Relaxed structures: Ag2CdSiS4

In Ag2CdSiS4, a fraction x of the Ag atoms was replaced by Au. Every composition used one cell of 8 atoms with 2 of these sites, and the atoms and the lattice relaxed.

Ag2CdSiS4 (I-42m), relaxed in HSE06 (our DFT code):
{"group": "I-42m", "cell": {"a": 5.559, "c": 11.654}, "sites": [["Ag", "4d", 0, 0.5, 0.25], ["Cd", "2a", 0, 0, 0], ["S", "8i", 0.2171, 0.2171, 0.6106], ["Si", "2b", 0, 0, 0.5]]}

Ag2CdSiS4 (I-42m), relaxed in r2SCAN+SOC (our DFT code):
{"group": "I-42m", "cell": {"a": 5.548, "c": 11.57}, "sites": [["Ag", "4d", 0, 0.5, 0.25], ["Cd", "2a", 0, 0, 0], ["S", "8i", 0.2174, 0.2174, 0.6116], ["Si", "2b", 0, 0, 0.5]]}

Ag2CdSiS4 (I-42m), relaxed in HISS (our DFT code):
{"group": "I-42m", "cell": {"a": 5.529, "c": 11.651}, "sites": [["Ag", "4d", 0, 0.5, 0.25], ["Cd", "2a", 0, 0, 0], ["S", "8i", 0.2171, 0.2171, 0.6097], ["Si", "2b", 0, 0, 0.5]]}

Ag2CdSiS4 (I-42m), relaxed in LDA (SIESTA):
{"group": "I-42m", "cell": {"a": 5.478, "c": 11.25}, "sites": [["Ag", "4d", 0, 0.5, 0.25], ["Cd", "2a", 0, 0, 0], ["S", "8i", 0.2211, 0.2211, 0.6154], ["Si", "2b", 0, 0, 0.5]]}

AgAuCdSiS4 (I-4), unstable to distortion according to a learned potential, relaxed in HSE06 (our DFT code):
{"group": "I-4", "cell": {"a": 5.575, "c": 11.443}, "sites": [["Ag", "2c", 0, 0.5, 0.25], ["Au", "2d", 0, 0.5, 0.75], ["Cd", "2a", 0, 0, 0], ["S", "8g", 0.2145, 0.2204, 0.612], ["Si", "2b", 0, 0, 0.5]]}

AgAuCdSiS4 (I-4), unstable to distortion according to a learned potential, relaxed in r2SCAN+SOC (our DFT code):
{"group": "I-4", "cell": {"a": 5.57, "c": 11.334}, "sites": [["Ag", "2c", 0, 0.5, 0.25], ["Au", "2d", 0, 0.5, 0.75], ["Cd", "2a", 0, 0, 0], ["S", "8g", 0.2147, 0.221, 0.6132], ["Si", "2b", 0, 0, 0.5]]}

AgAuCdSiS4 (I-4), unstable to distortion according to a learned potential, relaxed in HISS (our DFT code):
{"group": "I-4", "cell": {"a": 5.548, "c": 11.422}, "sites": [["Ag", "2c", 0, 0.5, 0.25], ["Au", "2d", 0, 0.5, 0.75], ["Cd", "2a", 0, 0, 0], ["S", "8g", 0.2144, 0.2205, 0.6112], ["Si", "2b", 0, 0, 0.5]]}

AgAuCdSiS4 (I-4), unstable to distortion according to a learned potential, relaxed in LDA (SIESTA):
{"group": "I-4", "cell": {"a": 5.498, "c": 11.142}, "sites": [["Ag", "2c", 0, 0.5, 0.25], ["Au", "2d", 0, 0.5, 0.75], ["Cd", "2a", 0, 0, 0], ["S", "8g", 0.2212, 0.2219, 0.6158], ["Si", "2b", 0, 0, 0.5]]}

Au2CdSiS4 (I-42m), unstable to distortion according to a learned potential, relaxed in HSE06 (our DFT code):
{"group": "I-42m", "cell": {"a": 5.604, "c": 11.189}, "sites": [["Au", "4d", 0, 0.5, 0.25], ["Cd", "2a", 0, 0, 0], ["S", "8i", 0.2177, 0.2177, 0.6137], ["Si", "2b", 0, 0, 0.5]]}

Au2CdSiS4 (I-42m), unstable to distortion according to a learned potential, relaxed in r2SCAN (our DFT code):
{"group": "I-42m", "cell": {"a": 5.603, "c": 11.137}, "sites": [["Au", "4d", 0, 0.5, 0.25], ["Cd", "2a", 0, 0, 0], ["S", "8i", 0.218, 0.218, 0.6144], ["Si", "2b", 0, 0, 0.5]]}

Au2CdSiS4 (I-42m), unstable to distortion according to a learned potential, relaxed in r2SCAN+SOC (our DFT code):
{"group": "I-42m", "cell": {"a": 5.61, "c": 11.04}, "sites": [["Au", "4d", 0, 0.5, 0.25], ["Cd", "2a", 0, 0, 0], ["S", "8i", 0.2181, 0.2181, 0.6152], ["Si", "2b", 0, 0, 0.5]]}

Au2CdSiS4 (I-42m), unstable to distortion according to a learned potential, relaxed in HISS (our DFT code):
{"group": "I-42m", "cell": {"a": 5.579, "c": 11.155}, "sites": [["Au", "4d", 0, 0.5, 0.25], ["Cd", "2a", 0, 0, 0], ["S", "8i", 0.2177, 0.2177, 0.613], ["Si", "2b", 0, 0, 0.5]]}

Au2CdSiS4 (I-42m), unstable to distortion according to a learned potential, relaxed in LDA (SIESTA):
{"group": "I-42m", "cell": {"a": 5.533, "c": 10.976}, "sites": [["Au", "4d", 0, 0.5, 0.25], ["Cd", "2a", 0, 0, 0], ["S", "8i", 0.2219, 0.2219, 0.6165], ["Si", "2b", 0, 0, 0.5]]}
